Relaxed point defects in Cu2SiTe3 (Cc)

Each is one defect in a periodic cell, named by the atoms that it adds and removes. Nearby atoms may have rearranged, and its site needn't be the most stable one. Unless it was free, the lattice is the bulk crystal's, which may come from another functional.

One interstitial N atom (Cu16NSi8Te24, charge -3), loosely relaxed in r2SCAN+rVV10:
49
Lattice="-5.9425 -6.2662 6.8137 5.9425 -6.2662 -6.8137 8.4403 -6.2662 6.8201" pbc="T T T"
Cu 4.802 -7.305 -3.456
Te 3.643 -9.389 -2.613
Te 3.705 -5.185 -2.59
Te 7.175 -7.388 -2.451
Cu 3.695 -9.388 -0.083
Cu 7.218 -11.529 0.031
Cu 3.584 -5.209 -0.042
Cu 0.067 -3.182 0.004
Si 7.218 -7.412 0.108
Si 0.122 -7.34 0.124
Te 2.253 -11.319 0.614
Te 9.64 -11.469 0.919
Te 6.021 -9.479 0.94
Te 2.53 -7.331 0.858
Te 5.999 -5.225 0.868
Te 2.436 -3.165 0.907
N 3.781 -13.053 2.563
Cu 5.647 -13.476 3.267
Si 2.888 -11.791 3.268
Cu -1.007 -9.324 3.435
Cu 2.372 -7.469 3.419
Cu 9.612 -15.53 3.536
Cu 6.174 -9.3 3.463
Si 6.056 -5.174 3.498
Cu 2.42 -3.225 3.463
Si 9.719 -11.476 3.559
Si -1.108 -5.289 3.572
Te 1.401 -9.664 4.197
Te 4.842 -15.678 4.314
Te 8.29 -13.532 4.338
Te 8.566 -9.349 4.282
Te 4.821 -7.328 4.291
Te 1.311 -5.317 4.294
Te -2.302 -7.33 4.37
Te 5.072 -11.273 4.547
Cu 8.303 -17.681 6.652
Cu 1.408 -9.552 6.699
Cu 4.895 -15.682 6.842
Si 4.957 -7.346 6.932
Cu 4.87 -11.423 7.035
Te 3.697 -13.593 7.638
Te 0.255 -7.463 7.558
Te 7.373 -7.302 7.611
Te 7.275 -15.63 7.708
Si -2.284 -7.182 7.748
Te 7.307 -11.472 7.783
Te 3.695 -9.341 7.8
Cu 3.805 -13.558 10.18
Te 2.535 -11.475 10.952

One interstitial N atom (Cu16NSi8Te24, charge -1), loosely relaxed in r2SCAN+rVV10:
49
Lattice="-5.9425 -6.2662 6.8137 5.9425 -6.2662 -6.8137 8.4403 -6.2662 6.8201" pbc="T T T"
Cu 4.783 -7.37 -3.426
Te 7.235 -7.433 -2.659
Te 3.611 -5.215 -2.746
Te 3.608 -9.394 -2.479
Cu 3.529 -5.257 -0.265
Si 7.281 -7.339 -0.065
Cu 7.125 -11.443 0.003
Cu 0.083 -3.202 0.041
Cu -0.02 -11.47 0.104
Cu 3.672 -9.45 0.056
Si 0.116 -7.339 0.145
Te 5.97 -5.199 0.411
Te 2.542 -7.3 0.842
Te 2.503 -3.216 0.832
Te 2.408 -11.477 0.923
Te 9.557 -11.476 0.888
Te 6.052 -9.333 0.916
N 5.653 -5.898 2.212
Cu 5.981 -13.603 3.426
Cu 2.443 -7.294 3.399
Cu 2.591 -3.206 3.361
Cu 9.643 -15.647 3.533
Si 2.509 -11.471 3.533
Si 9.626 -11.446 3.483
Cu -1.13 -9.321 3.454
Cu 6.042 -9.334 3.476
Si -1.101 -5.178 3.543
Si 6.041 -5.253 3.688
Te 1.28 -9.378 4.246
Te 8.408 -13.586 4.336
Te 4.908 -11.459 4.285
Te 8.432 -9.394 4.325
Te -2.39 -7.312 4.329
Te 1.31 -5.205 4.264
Te 4.882 -15.665 4.413
Te 4.791 -7.348 4.507
Cu 4.811 -11.504 6.835
Cu 1.365 -9.39 6.78
Cu 4.869 -15.66 6.937
Si -2.259 -7.367 6.954
Si 4.89 -7.411 7.047
Te 7.282 -15.634 7.749
Te 3.668 -13.576 7.729
Te 7.241 -11.48 7.734
Te 7.335 -7.369 7.681
Te 0.152 -7.335 7.68
Te 3.658 -9.459 7.818
Cu 3.607 -13.551 10.292
Te 2.531 -11.454 11.207

One interstitial N atom (Cu16NSi8Te24, charge -2, atomic moments summing to 0.8 μB), loosely relaxed in r2SCAN+rVV10:
49
Lattice="-5.9425 -6.2662 6.8137 5.9425 -6.2662 -6.8137 8.4403 -6.2662 6.8201" pbc="T T T"
Cu 4.785 -7.32 -3.448
Te 3.639 -9.403 -2.58
Te 3.696 -5.189 -2.595
Te 7.18 -7.386 -2.471
Cu 7.205 -11.518 0.039
Cu 3.632 -9.411 -0.049
Cu 10.838 -9.444 0.002
Cu 3.576 -5.186 -0.046
Cu 0.083 -3.167 0.01
Si 7.224 -7.407 0.102
Si 0.068 -7.344 0.105
Te 2.22 -11.361 0.673
Te 2.48 -7.312 0.817
Te 9.63 -11.48 0.91
Te 5.994 -9.47 0.922
Te 5.989 -5.233 0.86
Te 2.454 -3.13 0.917
N 3.896 -12.934 2.545
Cu 5.698 -13.378 3.291
Si 2.898 -11.772 3.323
Cu -1.011 -9.334 3.422
Cu 6.162 -9.303 3.446
Cu 2.349 -7.439 3.391
Cu 9.639 -15.569 3.489
Si 9.715 -11.453 3.542
Si 6.068 -5.171 3.489
Cu 2.422 -3.214 3.463
Si -1.104 -5.298 3.583
Te 1.405 -9.645 4.185
Te 4.85 -15.664 4.292
Te 8.323 -13.559 4.293
Te 8.552 -9.351 4.291
Te 4.811 -7.313 4.279
Te 1.313 -5.3 4.306
Te -2.291 -7.341 4.385
Te 5.068 -11.244 4.61
Cu 8.286 -17.707 6.655
Cu 1.399 -9.564 6.688
Si 4.937 -7.365 6.924
Cu 4.887 -11.493 7.094
Te 0.283 -7.471 7.552
Te 7.345 -7.32 7.618
Te 7.266 -15.648 7.697
Te 3.694 -13.643 7.658
Si -2.232 -7.166 7.744
Te 7.323 -11.464 7.789
Te 3.692 -9.388 7.764
Cu 3.811 -13.573 10.201
Te 2.548 -11.485 10.959

One interstitial Ni atom (Cu32NiSi16Te48), relaxed in r2SCAN+rVV10:
97
Lattice="14.3828 0 0.0065 -4.6935 0 13.6306 7.1914 -12.5324 0.0032" pbc="T T T"
Cu 10.874 -9.452 0.022
Cu 18.057 -9.476 0.007
Cu 7.272 -3.203 0.031
Cu 14.465 -3.208 0.019
Cu 7.19 -11.51 0.135
Si 7.308 -7.34 0.14
Si 14.501 -7.339 0.141
Si 3.72 -1.082 0.132
Si 10.88 -1.077 0.139
Te 16.919 -7.354 0.842
Te 9.626 -11.494 0.913
Te 16.797 -11.496 0.933
Te 6.049 -9.38 0.9
Te 13.257 -9.383 0.899
Te 9.72 -7.346 0.86
Te 6.007 -5.236 0.923
Te 13.199 -5.232 0.923
Te 2.463 -3.118 0.893
Te 9.649 -3.12 0.923
Te 6.131 -1.084 0.866
Te 13.295 -1.116 0.878
Cu 6.083 -9.356 3.435
Cu 13.289 -9.35 3.433
Cu 9.608 -7.343 3.402
Cu 16.805 -7.341 3.384
Cu 2.497 -3.094 3.426
Cu 6.044 -1.086 3.418
Cu 13.193 -1.085 3.423
Si 9.709 -11.485 3.533
Cu 9.667 -3.076 3.458
Si 16.903 -11.489 3.562
Si 6.125 -5.217 3.551
Si 13.319 -5.214 3.551
Te 12.126 -11.478 4.224
Te 19.323 -11.474 4.272
Te 8.471 -9.438 4.298
Te 15.677 -9.424 4.298
Te 4.826 -7.324 4.327
Te 12.024 -7.323 4.325
Te 8.537 -5.212 4.267
Te 15.735 -5.212 4.261
Te 4.879 -3.171 4.303
Te 12.057 -3.175 4.319
Te 1.23 -1.065 4.316
Te 8.445 -1.043 4.391
Cu 11.753 -11.465 6.712
Cu 4.844 -11.453 6.812
Cu 8.499 -9.453 6.828
Cu 15.673 -9.458 6.839
Cu 1.247 -5.2 6.797
Cu 8.409 -5.214 6.81
Cu 12.127 -3.265 6.849
Cu 4.91 -3.199 6.834
Si 12.148 -7.325 6.948
Si 1.332 -1.076 6.943
Si 4.931 -7.342 6.954
Si 8.505 -1.025 7.066
Te 14.238 -11.409 7.616
Te 7.258 -11.486 7.735
Te 3.671 -9.389 7.724
Te 10.866 -9.342 7.737
Te 7.342 -7.349 7.672
Te 14.556 -7.321 7.675
Te 3.652 -5.228 7.736
Te 0.108 -3.12 7.72
Te 7.286 -3.124 7.719
Te 3.735 -1.102 7.676
Te 11.013 -1.089 7.661
Te 10.818 -5.245 7.751
Ni 16.224 -12.261 8.864
Cu 14.453 -7.368 10.224
Cu 7.281 -7.342 10.218
Cu 7.338 -3.104 10.249
Cu 3.674 -1.084 10.227
Cu 10.84 -1.035 10.214
Si 14.62 -11.553 10.305
Cu 10.979 -9.361 10.272
Cu 3.773 -9.335 10.258
Cu 0.152 -3.098 10.252
Si 7.392 -11.486 10.362
Si 3.786 -5.216 10.365
Si 10.978 -5.212 10.375
Te 9.806 -11.474 11.082
Te 13.372 -9.491 11.107
Te 6.156 -9.435 11.121
Te 2.487 -7.319 11.144
Te 9.696 -7.328 11.146
Te 6.199 -5.22 11.089
Te 13.394 -5.221 11.08
Te 2.538 -3.174 11.128
Te 9.727 -3.167 11.119
Te -1.104 -1.061 11.132
Te 17.03 -11.428 11.197
Te 6.087 -1.073 11.154
Cu 9.693 -11.482 13.629
Cu -1.098 -5.211 13.618
Cu 6.088 -5.206 13.632

One interstitial Ni atom (Cu32NiSi16Te48, charge +1, atomic moments summing to 0.8 μB), loosely relaxed in r2SCAN+rVV10:
97
Lattice="14.3828 0 0.0065 -4.6935 0 13.6306 7.1914 -12.5324 0.0032" pbc="T T T"
Cu 14.375 -11.461 0.007
Cu 10.862 -9.432 0.01
Cu 7.27 -3.173 0.029
Cu 14.461 -3.183 0.036
Cu 7.197 -11.422 0.143
Cu 18.022 -9.413 0.103
Si 7.305 -7.314 0.146
Si 3.707 -1.061 0.142
Si 10.902 -1.052 0.116
Si 14.485 -7.312 0.157
Te 9.629 -11.469 0.938
Te 16.791 -11.477 0.93
Te 13.239 -9.367 0.902
Te 6.028 -9.337 0.929
Te 9.717 -7.328 0.865
Te 16.889 -7.288 0.898
Te 6.009 -5.206 0.916
Te 13.188 -5.206 0.933
Te 2.46 -3.102 0.902
Te 9.657 -3.096 0.887
Te 6.119 -1.063 0.866
Te 13.316 -1.067 0.862
Cu 13.286 -9.348 3.438
Cu 9.61 -7.331 3.409
Cu 16.796 -7.317 3.435
Cu 2.496 -3.083 3.433
Cu 9.699 -3.099 3.417
Cu 6.012 -1.072 3.408
Cu 13.211 -1.086 3.41
Cu 6.091 -9.342 3.464
Si 6.131 -5.201 3.544
Si 9.728 -11.47 3.56
Si 16.909 -11.482 3.557
Si 13.319 -5.203 3.559
Te 12.141 -11.465 4.266
Te 19.332 -11.477 4.257
Te 8.478 -9.422 4.315
Te 15.67 -9.416 4.317
Te 4.83 -7.307 4.34
Te 12.024 -7.314 4.33
Te 8.542 -5.2 4.27
Te 15.727 -5.187 4.292
Te 4.876 -3.162 4.31
Te 12.066 -3.162 4.322
Te 8.439 -1.076 4.3
Te 1.242 -1.05 4.327
Cu 4.878 -11.539 6.782
Cu 11.94 -11.446 6.791
Cu 15.711 -9.474 6.85
Cu 8.514 -9.446 6.846
Cu 1.229 -5.201 6.826
Cu 8.434 -5.213 6.813
Cu 4.921 -3.185 6.842
Cu 12.098 -3.18 6.859
Si 8.544 -1.085 6.918
Si 4.944 -7.294 6.97
Si 12.145 -7.325 6.959
Si 1.362 -1.079 6.953
Te 7.271 -11.495 7.727
Te 14.385 -11.543 7.652
Te 3.744 -9.436 7.675
Te 10.884 -9.356 7.747
Te 7.361 -7.342 7.682
Te 14.557 -7.341 7.69
Te 3.641 -5.204 7.747
Te 10.845 -5.222 7.742
Te 0.098 -3.107 7.723
Te 7.305 -3.122 7.712
Te 3.774 -1.072 7.684
Te 10.947 -1.077 7.697
Ni 16.042 -10.466 9.138
Cu 3.702 -9.41 10.225
Cu 14.458 -7.373 10.238
Cu 7.243 -7.328 10.226
Cu 7.341 -3.069 10.245
Cu 3.678 -1.062 10.232
Cu 10.871 -1.101 10.242
Cu 10.893 -9.344 10.279
Cu 0.157 -3.099 10.255
Si 7.361 -11.48 10.358
Si 3.78 -5.198 10.372
Si 10.973 -5.211 10.367
Si 14.571 -11.37 10.477
Te 9.772 -11.471 11.093
Te 6.101 -9.426 11.104
Te 2.495 -7.32 11.144
Te 6.194 -5.186 11.085
Te 13.387 -5.212 11.084
Te 2.537 -3.153 11.129
Te 9.718 -3.175 11.135
Te -1.099 -1.064 11.144
Te 6.109 -1.008 11.109
Te 17.024 -11.534 11.225
Te 13.244 -9.381 11.216
Te 9.655 -7.301 11.162
Cu -1.097 -5.186 13.619
Cu 6.088 -5.196 13.626

One interstitial C atom (CCu16Si8Te24, charge +2), relaxed in r2SCAN+rVV10:
49
Lattice="-5.9425 -6.2662 6.8137 5.9425 -6.2662 -6.8137 8.4403 -6.2662 6.8201" pbc="T T T"
Cu 8.559 -8.993 -3.447
Cu 4.584 -7.309 -3.442
Te 3.643 -5.134 -2.581
Te 3.548 -9.409 -2.541
Te 6.913 -7.341 -2.331
Cu 7.235 -11.439 -0.093
Cu 3.668 -9.397 -0.021
Cu 3.619 -5.253 -0.04
Cu 0.032 -3.143 -0.035
Si 0.065 -7.352 0.091
Si 7.256 -7.389 0.219
Te 2.43 -11.435 0.826
Te 2.482 -7.34 0.824
Te 2.416 -3.224 0.81
Te 9.618 -11.465 0.895
Te 6.032 -9.471 0.923
Te 6.018 -5.21 0.913
C 3.61 -13.523 2.855
Cu 5.653 -13.505 3.29
Cu 9.588 -15.581 3.415
Cu -1.057 -9.299 3.41
Cu 6.165 -9.255 3.44
Cu 2.309 -7.347 3.393
Si 2.711 -11.928 3.455
Si 9.657 -11.443 3.53
Si 6.162 -5.272 3.525
Si -1.075 -5.205 3.519
Te 1.352 -9.577 4.201
Te 1.394 -5.049 4.177
Te 8.294 -13.567 4.262
Te 8.556 -9.285 4.259
Te 4.778 -7.317 4.303
Te 4.962 -15.714 4.369
Te 5.021 -11.281 4.361
Te -2.22 -7.275 4.367
Cu 1.357 -9.508 6.717
Cu 8.471 -17.78 6.751
Cu 4.951 -15.692 6.907
Cu 4.906 -11.476 6.859
Si 4.932 -7.35 6.938
Te 0.287 -7.363 7.499
Te 3.772 -13.586 7.622
Te 7.359 -15.726 7.692
Te 7.3 -11.451 7.708
Te 3.707 -9.437 7.688
Te 7.347 -7.32 7.661
Si -2.195 -7.359 7.803
Cu 3.883 -13.57 10.164
Te 2.644 -11.514 11.032

One interstitial C atom (CCu16Si8Te24, charge +4), loosely relaxed in r2SCAN+rVV10:
49
Lattice="-5.9425 -6.2662 6.8137 5.9425 -6.2662 -6.8137 8.4403 -6.2662 6.8201" pbc="T T T"
Cu 4.751 -7.39 -3.469
Te 3.461 -9.394 -2.608
Te 7.186 -7.371 -2.562
Te 3.678 -5.253 -2.634
Cu 3.669 -9.413 -0.076
Cu 3.477 -5.298 -0.122
Cu 7.195 -11.544 -0.027
Cu 0.085 -3.197 -0.004
Cu 0.086 -11.441 0.112
Si 7.29 -7.415 0.061
Si 0.114 -7.375 0.169
Te 5.883 -5.352 0.739
Te 6.045 -9.468 0.838
Te 9.605 -11.466 0.863
Te 2.516 -7.393 0.916
Te 2.458 -3.22 0.883
Te 2.491 -11.436 0.953
Cu 6.031 -9.217 3.365
Cu 2.498 -3.153 3.418
Cu 5.967 -13.466 3.481
Si 9.691 -11.49 3.511
Cu -1.01 -9.419 3.51
Cu 2.461 -7.34 3.488
Si -1.139 -5.208 3.55
Si 2.488 -11.424 3.602
Te 4.926 -11.321 4.235
Te 4.951 -7.073 4.179
Te 8.421 -9.434 4.278
Te -2.321 -7.397 4.35
Te 1.301 -5.212 4.25
Te 4.832 -15.518 4.377
Te 8.405 -13.591 4.351
Te 1.313 -9.356 4.52
Cu 4.928 -11.569 6.755
Si 5.06 -7.18 6.758
Cu 4.908 -15.683 6.9
Si -2.247 -7.382 6.995
Cu 1.481 -9.612 7.312
Te 4 -9.365 7.523
Te 7.433 -7.331 7.61
Te 3.753 -13.575 7.673
Te 7.301 -11.488 7.732
Te 0.173 -7.356 7.738
Te 7.3 -15.689 7.774
C 1.744 -10.037 9.257
Si 0.382 -11.014 10.144
Cu 3.44 -9.517 10.059
Cu 3.729 -13.709 10.221
Te 2.659 -11.665 11.2

One interstitial C atom (CCu16Si8Te24), loosely relaxed in r2SCAN+rVV10:
49
Lattice="-5.9425 -6.2662 6.8137 5.9425 -6.2662 -6.8137 8.4403 -6.2662 6.8201" pbc="T T T"
Cu 8.403 -9.376 -3.401
Cu 4.772 -7.329 -3.337
Te 7.273 -7.266 -2.591
Te 3.714 -5.159 -2.544
Te 3.698 -9.427 -2.351
Cu 10.798 -9.459 -0.084
Cu 7.209 -11.501 -0.023
Si 7.232 -7.347 0.043
Cu 3.517 -5.156 0.006
Cu 0.105 -3.013 0.041
Si 0.146 -7.271 0.127
Te 1.5 -11.581 0.302
Cu 3.612 -10.066 0.31
Te 2.564 -7.438 0.766
Te 5.95 -5.203 0.815
Te 9.595 -11.456 0.914
Te 6.054 -9.475 0.939
Te 2.5 -2.967 0.89
C 3.326 -11.696 1.546
Si 2.885 -11.487 3.313
Cu 2.418 -7.352 3.306
Cu 6.135 -13.583 3.357
Si 6.027 -5.197 3.436
Cu 9.786 -15.628 3.471
Cu 6.185 -9.353 3.487
Cu -1.031 -9.322 3.489
Si 9.743 -11.415 3.556
Si -1.031 -5.214 3.568
Te 1.433 -9.523 4.146
Te 4.87 -15.616 4.216
Te 1.39 -5.234 4.243
Te 8.509 -13.599 4.322
Te 8.568 -9.292 4.311
Te 4.807 -7.362 4.279
Te 5.145 -11.486 4.4
Te -2.233 -7.282 4.436
Cu 7.263 -17.542 6.469
Cu 1.328 -9.503 6.693
Cu 4.94 -11.53 6.925
Si 4.802 -7.424 6.933
Si -2.252 -6.932 7.345
Te 0.248 -7.394 7.628
Te 3.711 -13.626 7.664
Te 3.646 -9.504 7.748
Te 7.177 -7.284 7.692
Te 7.135 -15.411 7.798
Te 7.35 -11.354 7.762
Cu 3.835 -13.513 10.232
Te 2.486 -11.447 10.98

One interstitial C atom (CCu16Si8Te24, charge -2), loosely relaxed in r2SCAN+rVV10:
49
Lattice="-5.9425 -6.2662 6.8137 5.9425 -6.2662 -6.8137 8.4403 -6.2662 6.8201" pbc="T T T"
Cu 4.871 -7.261 -3.483
Te 3.719 -9.374 -2.699
Te 3.708 -5.191 -2.598
Te 7.213 -7.401 -2.364
Cu 3.732 -9.318 -0.166
Cu 3.595 -5.219 -0.052
Cu 10.81 -9.465 0.026
Cu 0.054 -3.166 0.021
Cu 7.112 -11.534 0.092
Si 0.096 -7.353 0.126
Te 2.356 -11.365 0.197
Si 7.241 -7.466 0.2
Te 5.992 -5.241 0.834
Te 9.572 -11.5 0.916
Te 2.506 -7.328 0.854
Te 2.421 -3.201 0.92
Te 5.958 -9.473 1.005
Si 3.481 -13.473 1.102
C 2.59 -12.316 2.098
Cu -1.033 -9.405 3.271
Cu 9.72 -15.627 3.421
Cu 2.419 -7.359 3.41
Si 6.065 -5.202 3.444
Cu 6.049 -13.597 3.506
Si 9.727 -11.468 3.542
Cu 6.095 -9.416 3.534
Si -1.11 -5.344 3.532
Cu 2.431 -3.236 3.472
Si 2.636 -11.6 3.714
Te 1.326 -9.503 4.247
Te 4.844 -15.7 4.304
Te 8.476 -13.622 4.337
Te 8.516 -9.392 4.299
Te -2.243 -7.431 4.268
Te 4.846 -7.347 4.313
Te 1.276 -5.299 4.358
Te 5.024 -11.493 4.501
Cu 8.341 -17.736 6.513
Cu 1.255 -9.425 6.786
Si 4.96 -7.343 6.939
Cu 4.858 -11.48 7.01
Te 7.299 -15.712 7.578
Te 7.396 -7.27 7.592
Te 3.72 -13.646 7.681
Te 7.295 -11.47 7.746
Te 3.653 -9.364 7.701
Te 0.072 -7.38 7.77
Cu 3.821 -13.644 10.204
Te 2.548 -11.514 10.84

One interstitial C atom (CCu16Si8Te24, charge -1, atomic moments summing to 0.7 μB), loosely relaxed in r2SCAN+rVV10:
49
Lattice="-5.9425 -6.2662 6.8137 5.9425 -6.2662 -6.8137 8.4403 -6.2662 6.8201" pbc="T T T"
Cu 8.409 -9.361 -3.4
Cu 4.778 -7.331 -3.355
Te 7.276 -7.255 -2.58
Te 3.708 -5.166 -2.545
Te 3.71 -9.434 -2.362
Cu 10.807 -9.479 -0.072
Cu 7.205 -11.506 -0.022
Si 7.248 -7.339 0.049
Cu 3.503 -5.155 0.008
Cu 0.105 -3.015 0.047
Si 0.142 -7.277 0.123
Te 1.5 -11.571 0.278
Cu 3.607 -10.032 0.32
Te 2.557 -7.437 0.775
Te 5.939 -5.212 0.818
Te 9.589 -11.476 0.917
Te 6.068 -9.445 0.92
Te 2.497 -2.953 0.893
C 3.326 -11.681 1.536
Si 2.887 -11.488 3.303
Cu 2.414 -7.348 3.319
Cu 6.138 -13.586 3.366
Si 6.02 -5.203 3.436
Cu 9.796 -15.642 3.469
Cu 6.184 -9.364 3.468
Cu -1.027 -9.323 3.513
Si 9.742 -11.414 3.554
Si -1.029 -5.213 3.555
Te 4.876 -15.628 4.229
Te 1.438 -9.532 4.155
Te 1.385 -5.224 4.242
Te 8.517 -13.604 4.321
Te 8.564 -9.306 4.316
Te 4.81 -7.371 4.279
Te 5.139 -11.49 4.402
Te -2.228 -7.274 4.442
Cu 7.279 -17.527 6.461
Cu 1.311 -9.507 6.702
Cu 4.934 -11.527 6.929
Si 4.801 -7.431 6.935
Si -2.258 -6.921 7.342
Te 0.239 -7.39 7.638
Te 3.716 -13.632 7.664
Te 3.637 -9.5 7.748
Te 7.176 -7.271 7.673
Te 7.136 -15.412 7.817
Te 7.35 -11.361 7.752
Cu 3.84 -13.523 10.233
Te 2.477 -11.456 10.966

One interstitial C atom (CCu16Si8Te24, charge +1, atomic moments summing to 0.6 μB), loosely relaxed in r2SCAN+rVV10:
49
Lattice="-5.9425 -6.2662 6.8137 5.9425 -6.2662 -6.8137 8.4403 -6.2662 6.8201" pbc="T T T"
Cu 5.473 -8.354 -4.029
Te 3.71 -5.371 -2.675
Te 3.652 -9.313 -2.541
Te 7.262 -7.207 -2.363
Cu 3.679 -5.407 -0.15
Cu 3.683 -9.355 0.01
Cu 7.176 -11.393 0.088
Si 0.037 -7.338 0.117
Si 7.318 -7.299 0.235
Cu 0.118 -3.215 0.207
Te 2.681 -3.211 0.722
Te 2.388 -11.372 0.932
Te 2.43 -7.317 0.887
Te 6.025 -5.162 0.934
Te 9.587 -11.385 0.963
Te 6.029 -9.327 0.973
C 0.93 -3.105 2.017
Cu 2.38 -3.168 3.31
Cu 9.696 -15.526 3.425
Cu 5.968 -13.541 3.428
Cu 2.37 -7.287 3.421
Cu -1.173 -9.413 3.483
Cu 6.109 -9.271 3.514
Si 6.074 -5.124 3.549
Si 2.53 -11.369 3.578
Si 9.724 -11.415 3.588
Si -1.125 -5.171 3.553
Te 4.767 -15.61 4.286
Te 8.387 -13.547 4.323
Te 4.933 -11.391 4.274
Te 1.23 -9.355 4.316
Te -2.368 -7.322 4.344
Te 4.778 -7.262 4.296
Te 8.475 -9.373 4.442
Te 1.282 -5.237 4.364
Cu 8.452 -17.582 6.772
Cu 4.87 -15.631 6.819
Cu 4.741 -11.454 6.802
Cu 1.309 -9.395 6.842
Si 4.855 -7.26 6.916
Si -2.197 -7.149 6.935
Te 7.279 -7.183 7.463
Te 7.15 -11.53 7.736
Te 3.685 -9.339 7.714
Te 0.182 -7.283 7.698
Te 7.227 -15.625 7.751
Te 3.762 -13.561 7.787
Cu 3.629 -13.543 10.333
Te 2.561 -11.35 11.05

One interstitial B atom (BCu16Si8Te24, charge +3), relaxed in r2SCAN+rVV10:
49
Lattice="-5.9425 -6.2662 6.8137 5.9425 -6.2662 -6.8137 8.4403 -6.2662 6.8201" pbc="T T T"
Cu 4.827 -7.297 -3.558
Cu 8.431 -9.407 -3.395
Te 3.725 -5.202 -2.664
Te 7.194 -7.372 -2.561
Te 3.73 -9.344 -2.528
Cu 3.476 -5.243 -0.151
Cu 7.158 -11.583 -0.031
Cu 3.676 -9.424 -0.01
Cu 0.068 -3.32 0.027
Si 7.233 -7.526 0.063
Si 0.113 -7.294 0.137
Cu 0.13 -11.46 0.311
Te 5.958 -5.289 0.775
Te 2.54 -11.48 0.927
Te 9.574 -11.425 0.882
Te 6.013 -9.522 0.926
Te 2.525 -7.349 0.86
Te 2.455 -3.197 0.899
Cu 5.984 -13.521 3.432
Cu 2.398 -7.335 3.393
Si 5.966 -5.144 3.418
Si 9.746 -11.454 3.518
Cu 6.095 -9.446 3.455
Cu -1.04 -9.32 3.455
Si -1.077 -5.2 3.53
Cu 9.777 -15.46 3.62
Si 2.513 -11.459 3.572
Te 4.854 -7.338 4.178
Te 4.86 -15.626 4.28
Te 8.396 -13.516 4.349
Te 8.469 -9.445 4.319
Te -2.349 -7.328 4.332
Te 1.325 -5.22 4.253
Te 4.879 -11.457 4.423
Te 1.319 -9.392 4.399
Si 5.109 -7.045 6.721
Cu 5.028 -15.788 6.771
Cu 4.201 -11.415 6.946
Cu 1.532 -9.614 6.992
Si -2.229 -7.415 6.952
Te 7.476 -7.36 7.517
Te 3.721 -13.777 7.633
Te 7.368 -15.652 7.714
Te 0.18 -7.432 7.707
Te 7.149 -11.531 7.752
Te 3.909 -9.064 7.844
B 2.543 -11.04 8.135
Cu 3.712 -13.722 10.192
Te 2.579 -11.415 10.414

One interstitial B atom (BCu16Si8Te24, charge +1), loosely relaxed in r2SCAN+rVV10:
49
Lattice="-5.9425 -6.2662 6.8137 5.9425 -6.2662 -6.8137 8.4403 -6.2662 6.8201" pbc="T T T"
Cu 8.319 -9.192 -3.428
Cu 4.801 -7.304 -3.44
Te 3.592 -9.361 -2.563
Te 3.676 -5.175 -2.614
Te 7.124 -7.23 -2.388
Cu 7.204 -11.475 -0.063
Cu 3.582 -5.185 -0.068
Cu 3.658 -9.384 -0.036
Cu 0.116 -3.058 0.015
Si 0.131 -7.311 0.075
Te 2.463 -11.444 0.839
Te 9.611 -11.436 0.824
Te 2.521 -7.297 0.82
Te 6.011 -9.464 0.908
Te 5.976 -5.166 0.931
Te 2.496 -3.102 0.853
Si 7.29 -7.357 1.222
B 8.198 -7.277 2.979
Cu -1.012 -9.469 3.273
Cu 6.048 -13.55 3.37
Si 9.743 -11.423 3.416
Cu 2.334 -7.286 3.361
Si 2.428 -11.554 3.488
Cu 5.932 -9.398 3.463
Si -1.033 -5.085 3.471
Si 5.881 -5.069 3.533
Te 1.304 -9.422 4.244
Te 1.356 -5.103 4.207
Te 4.764 -15.514 4.31
Te 8.438 -13.552 4.272
Te 4.841 -11.521 4.274
Te 8.393 -9.307 4.282
Te -2.03 -7.343 4.308
Te 4.735 -7.3 4.285
Cu 8.503 -17.811 6.727
Cu 4.944 -15.672 6.828
Cu 4.903 -11.37 6.803
Cu 1.284 -9.427 6.773
Si 4.935 -7.322 6.891
Si -2.209 -7.316 6.955
Te 7.367 -15.695 7.561
Te 3.86 -13.524 7.598
Te 7.323 -11.408 7.651
Te 3.667 -9.353 7.657
Te 0.196 -7.317 7.655
Te 7.323 -7.293 7.654
Cu 4.181 -13.727 10.135
Cu 3.712 -9.377 10.185
Te 2.455 -11.547 10.97

One interstitial B atom (BCu16Si8Te24, charge -1), loosely relaxed in r2SCAN+rVV10:
49
Lattice="-5.9425 -6.2662 6.8137 5.9425 -6.2662 -6.8137 8.4403 -6.2662 6.8201" pbc="T T T"
Cu 4.975 -7.228 -3.624
Cu 8.436 -9.318 -3.398
Te 3.633 -5.255 -2.705
Te 3.859 -9.241 -2.533
Te 7.239 -7.29 -2.469
Cu 3.415 -5.205 -0.196
Cu 0.127 -11.439 -0.08
Cu 7.163 -11.364 -0.016
Cu 10.926 -9.578 -0.036
Cu 3.781 -9.329 0.018
Cu 0.117 -3.161 0.011
Si 0.069 -7.351 0.094
Te 5.835 -5.18 0.708
Te 9.578 -11.511 0.84
Te 2.463 -7.314 0.819
Te 2.535 -11.405 0.854
Te 6.174 -9.215 0.949
Te 2.491 -3.119 0.874
Si 7.532 -7.062 1.348
B 7.626 -6.149 3.117
Cu 9.992 -15.351 3.334
Cu 2.184 -7.353 3.349
Si 5.8 -5.457 3.316
Cu 5.987 -13.699 3.361
Cu -1.107 -9.399 3.393
Si 2.489 -11.569 3.494
Si 9.661 -11.472 3.454
Cu 5.987 -9.488 3.456
Si -1.094 -5.169 3.535
Te 1.305 -5.166 4.238
Te 4.903 -15.824 4.268
Te 8.409 -13.609 4.276
Te 4.89 -11.589 4.271
Te 1.251 -9.49 4.286
Te 8.403 -9.452 4.307
Te 4.575 -7.52 4.273
Te -2.317 -7.391 4.307
Cu 4.905 -11.461 6.82
Cu 1.288 -9.418 6.841
Si 4.908 -7.37 6.838
Si -2.22 -7.334 6.914
Te 7.361 -7.281 7.473
Te 3.985 -13.681 7.614
Te 0.182 -7.274 7.636
Te 7.341 -15.708 7.679
Te 7.305 -11.441 7.727
Te 3.706 -9.419 7.687
Cu 3.605 -13.637 10.225
Te 3.116 -11.271 11.067
